Relaxed structures from a DFT study of CH3C(CH)CH adsorbed on Mo(110)

They can include metastable forms and reference structures, such as a clean host or a free molecule. Learned potentials proposed many of the starting structures, and made any amorphous part.

A slab (C4H5Mo64), relaxed in rev-vdW-DF2 with the first 32 atoms held:
73
Lattice="10.9074 0 0 -3.6358 10.2836 0 0 0 25" pbc="T T F"
Mo 0 0 6
Mo 2.727 0 6
Mo 5.454 0 6
Mo 8.181 0 6
Mo -0.909 2.571 6
Mo 1.818 2.571 6
Mo 4.545 2.571 6
Mo 7.272 2.571 6
Mo -1.818 5.142 6
Mo 0.909 5.142 6
Mo 3.636 5.142 6
Mo 6.363 5.142 6
Mo -2.727 7.713 6
Mo 0 7.713 6
Mo 2.727 7.713 6
Mo 5.454 7.713 6
Mo 0.909 1.285 8.226
Mo 3.636 1.285 8.226
Mo 6.363 1.285 8.226
Mo 9.089 1.285 8.226
Mo 0 3.856 8.226
Mo 2.727 3.856 8.226
Mo 5.454 3.856 8.226
Mo 8.181 3.856 8.226
Mo -0.909 6.427 8.226
Mo 1.818 6.427 8.226
Mo 4.545 6.427 8.226
Mo 7.272 6.427 8.226
Mo -1.818 8.998 8.226
Mo 0.909 8.998 8.226
Mo 3.636 8.998 8.226
Mo 6.363 8.998 8.226
Mo 7.276 2.596 10.434
Mo 0.905 5.118 10.435
Mo 8.183 0.01 10.456
Mo -0.907 2.569 10.465
Mo 1.823 2.561 10.454
Mo 4.543 2.573 10.458
Mo 3.636 5.139 10.459
Mo 9.087 5.143 10.465
Mo 6.357 5.151 10.453
Mo -0.001 7.704 10.459
Mo 2.714 7.724 10.496
Mo 5.446 7.719 10.478
Mo 8.178 7.713 10.459
Mo -3.633 10.282 10.457
Mo -0.901 10.278 10.478
Mo 1.831 10.27 10.491
Mo 0.905 1.275 12.612
Mo 3.563 1.325 12.607
Mo 6.356 1.327 12.586
Mo 9.111 1.272 12.588
Mo 0.008 3.855 12.582
Mo 2.729 3.856 12.599
Mo 5.449 3.856 12.604
Mo 8.17 3.857 12.58
Mo -0.928 6.434 12.59
Mo 1.82 6.395 12.599
Mo 4.625 6.372 12.605
Mo 7.277 6.432 12.612
Mo -1.791 8.991 12.614
Mo 6.32 9.004 12.619
Mo 0.838 9.024 12.748
Mo 3.71 8.954 12.771
C 2.24 7.788 14.131
C 2.288 10.2 14.099
H 6.01 0.851 14.72
H 2.234 6.867 14.771
C 2.398 8.999 14.859
C 2.593 9.018 16.353
H 3.101 8.105 16.692
H 3.184 9.892 16.66
H 1.614 9.073 16.857

A slab (C4H5Mo64), relaxed in rev-vdW-DF2 with the first 32 atoms held:
73
Lattice="10.9074 0 0 -3.6358 10.2836 0 0 0 25" pbc="T T F"
Mo 0 0 6
Mo 2.727 0 6
Mo 5.454 0 6
Mo 8.181 0 6
Mo -0.909 2.571 6
Mo 1.818 2.571 6
Mo 4.545 2.571 6
Mo 7.272 2.571 6
Mo -1.818 5.142 6
Mo 0.909 5.142 6
Mo 3.636 5.142 6
Mo 6.363 5.142 6
Mo -2.727 7.713 6
Mo 0 7.713 6
Mo 2.727 7.713 6
Mo 5.454 7.713 6
Mo 0.909 1.285 8.226
Mo 3.636 1.285 8.226
Mo 6.363 1.285 8.226
Mo 9.089 1.285 8.226
Mo 0 3.856 8.226
Mo 2.727 3.856 8.226
Mo 5.454 3.856 8.226
Mo 8.181 3.856 8.226
Mo -0.909 6.427 8.226
Mo 1.818 6.427 8.226
Mo 4.545 6.427 8.226
Mo 7.272 6.427 8.226
Mo -1.818 8.998 8.226
Mo 0.909 8.998 8.226
Mo 3.636 8.998 8.226
Mo 6.363 8.998 8.226
Mo 5.474 0.016 10.434
Mo 9.085 5.112 10.438
Mo 1.814 2.567 10.456
Mo 4.543 2.569 10.457
Mo 7.271 2.566 10.467
Mo 9.993 2.555 10.464
Mo 0.894 5.122 10.45
Mo 3.628 5.142 10.467
Mo 6.364 5.141 10.459
Mo -2.712 7.698 10.48
Mo 0.009 7.692 10.482
Mo 2.719 7.721 10.482
Mo 5.457 7.715 10.461
Mo -0.911 10.278 10.465
Mo 4.553 10.277 10.464
Mo 7.267 10.28 10.454
Mo 0.909 1.282 12.602
Mo 3.639 1.299 12.601
Mo 6.354 1.298 12.583
Mo 9.085 1.267 12.597
Mo 2.733 3.847 12.609
Mo 0.012 3.887 12.601
Mo 5.468 3.851 12.607
Mo 8.214 3.874 12.592
Mo 4.602 6.381 12.6
Mo 7.284 6.427 12.598
Mo 3.628 8.953 12.636
Mo 6.343 8.981 12.613
Mo -1.896 9.051 12.633
Mo 0.867 9.07 12.639
Mo -0.859 6.444 12.684
Mo 1.895 6.375 12.667
C -0.482 8.018 14.145
C 1.996 7.917 14.188
H -1.354 8.493 14.691
H 2.898 8.21 14.782
C 0.763 8.328 14.813
C 0.768 9.095 16.111
H 1.698 9.668 16.231
H -0.086 9.786 16.169
H 0.69 8.388 16.955

A slab (C4H5Mo64), relaxed in rev-vdW-DF2 with the first 32 atoms held:
73
Lattice="10.9074 0 0 -3.6358 10.2836 0 0 0 25" pbc="T T F"
Mo 0 0 6
Mo 2.727 0 6
Mo 5.454 0 6
Mo 8.181 0 6
Mo -0.909 2.571 6
Mo 1.818 2.571 6
Mo 4.545 2.571 6
Mo 7.272 2.571 6
Mo -1.818 5.142 6
Mo 0.909 5.142 6
Mo 3.636 5.142 6
Mo 6.363 5.142 6
Mo -2.727 7.713 6
Mo 0 7.713 6
Mo 2.727 7.713 6
Mo 5.454 7.713 6
Mo 0.909 1.285 8.226
Mo 3.636 1.285 8.226
Mo 6.363 1.285 8.226
Mo 9.089 1.285 8.226
Mo 0 3.856 8.226
Mo 2.727 3.856 8.226
Mo 5.454 3.856 8.226
Mo 8.181 3.856 8.226
Mo -0.909 6.427 8.226
Mo 1.818 6.427 8.226
Mo 4.545 6.427 8.226
Mo 7.272 6.427 8.226
Mo -1.818 8.998 8.226
Mo 0.909 8.998 8.226
Mo 3.636 8.998 8.226
Mo 6.363 8.998 8.226
Mo 9.994 2.541 10.438
Mo 2.747 7.728 10.434
Mo 1.803 2.551 10.45
Mo 4.537 2.571 10.467
Mo 7.273 2.57 10.459
Mo -1.802 5.127 10.48
Mo 0.918 5.121 10.482
Mo 6.366 5.144 10.461
Mo 3.628 5.15 10.482
Mo -0.002 7.707 10.465
Mo 5.462 7.706 10.464
Mo 8.177 7.709 10.455
Mo -0.913 10.28 10.456
Mo 1.816 10.281 10.457
Mo 4.544 10.279 10.467
Mo 7.266 10.267 10.464
Mo 0.921 1.316 12.601
Mo 3.642 1.276 12.609
Mo 6.376 1.28 12.607
Mo 9.123 1.303 12.592
Mo 5.512 3.81 12.6
Mo 8.193 3.856 12.598
Mo 4.538 6.381 12.635
Mo 7.252 6.41 12.613
Mo -0.985 6.479 12.633
Mo 1.773 6.5 12.64
Mo -1.817 8.994 12.603
Mo 0.913 9.012 12.602
Mo 3.627 9.01 12.583
Mo 6.358 8.979 12.597
Mo 2.805 3.803 12.666
Mo 0.049 3.872 12.684
C 0.428 5.442 14.148
C 2.908 5.349 14.184
H -0.442 5.909 14.702
H 3.809 5.644 14.777
C 1.674 5.753 14.813
C 1.681 6.509 16.117
H 2.613 7.078 16.242
H 0.83 7.201 16.184
H 1.603 5.795 16.955

A slab (C4H5Mo64), relaxed in rev-vdW-DF2 with the first 32 atoms held:
73
Lattice="10.9074 0 0 -3.6358 10.2836 0 0 0 25" pbc="T T F"
Mo 0 0 6
Mo 2.727 0 6
Mo 5.454 0 6
Mo 8.181 0 6
Mo -0.909 2.571 6
Mo 1.818 2.571 6
Mo 4.545 2.571 6
Mo 7.272 2.571 6
Mo -1.818 5.142 6
Mo 0.909 5.142 6
Mo 3.636 5.142 6
Mo 6.363 5.142 6
Mo -2.727 7.713 6
Mo 0 7.713 6
Mo 2.727 7.713 6
Mo 5.454 7.713 6
Mo 0.909 1.285 8.226
Mo 3.636 1.285 8.226
Mo 6.363 1.285 8.226
Mo 9.089 1.285 8.226
Mo 0 3.856 8.226
Mo 2.727 3.856 8.226
Mo 5.454 3.856 8.226
Mo 8.181 3.856 8.226
Mo -0.909 6.427 8.226
Mo 1.818 6.427 8.226
Mo 4.545 6.427 8.226
Mo 7.272 6.427 8.226
Mo -1.818 8.998 8.226
Mo 0.909 8.998 8.226
Mo 3.636 8.998 8.226
Mo 6.363 8.998 8.226
Mo 2.741 0.011 10.443
Mo 5.459 0.006 10.446
Mo 1.84 2.572 10.448
Mo 8.172 0.007 10.458
Mo -0.892 2.56 10.483
Mo 4.554 2.575 10.463
Mo 7.271 2.579 10.452
Mo 0.908 5.135 10.462
Mo 3.633 5.133 10.466
Mo 6.369 5.133 10.457
Mo 9.084 5.141 10.47
Mo 0.003 7.712 10.455
Mo 2.724 7.708 10.452
Mo 5.447 7.69 10.451
Mo 8.164 7.713 10.492
Mo -3.62 10.281 10.491
Mo 3.655 1.277 12.588
Mo 6.381 1.285 12.599
Mo 9.045 1.297 12.639
Mo -0.005 3.842 12.607
Mo 2.706 3.807 12.59
Mo 5.481 3.879 12.602
Mo 8.186 3.898 12.599
Mo -0.831 6.378 12.602
Mo 1.825 6.419 12.607
Mo 4.549 6.409 12.577
Mo 0.9 8.987 12.601
Mo 3.594 9 12.602
Mo 6.188 8.987 12.65
Mo 0.894 1.209 12.702
Mo 7.311 6.516 12.687
Mo -1.719 8.979 12.661
C 10.364 0.357 14.109
C 7.706 8.234 14.072
C -3.043 9.697 14.446
H 7.807 7.566 14.949
H 9.88 0.762 15.018
C -2.394 9.944 15.803
H 1.489 0.724 15.927
H -1.468 9.358 15.904
H -3.083 9.649 16.614
